Relaxed structures from a DFT study of the gas-phase oxidative addition PtCl2(CO)2 + H2O → PtH(OH)Cl2(CO)2

They can include metastable forms and fragments. Learned potentials proposed many of the starting structures.

A free molecule (2 C, 2 Cl, 2 H, 3 O and 1 Pt atoms, singlet), relaxed in ωB97X-D3(BJ):
10
pbc="F F F"
Pt -0.304 0.029 -0.257
C 0.883 1.215 1.19
O 1.364 1.855 1.975
C 1.136 -0.706 -1.318
O 1.939 -1.149 -1.968
Cl -2.162 0.738 0.879
Cl -0.362 1.844 -1.726
H -1.274 -0.73 -1.166
O -0.188 -1.542 0.961
H -1.033 -1.554 1.432

The reactants' complex (2 C, 2 Cl, 2 H, 3 O and 1 Pt atoms, singlet), relaxed in ωB97X-D3(BJ):
10
pbc="F F F"
Pt -0.386 0.805 0.545
C -1.282 -0.186 -0.829
O -1.835 -0.773 -1.617
C 0.118 2.298 -0.516
O 0.434 3.2 -1.116
Cl 0.677 1.895 2.248
Cl -0.935 -0.93 1.945
O 0.854 -2.061 -0.548
H 0.54 -2.118 0.368
H 1.814 -2.132 -0.48
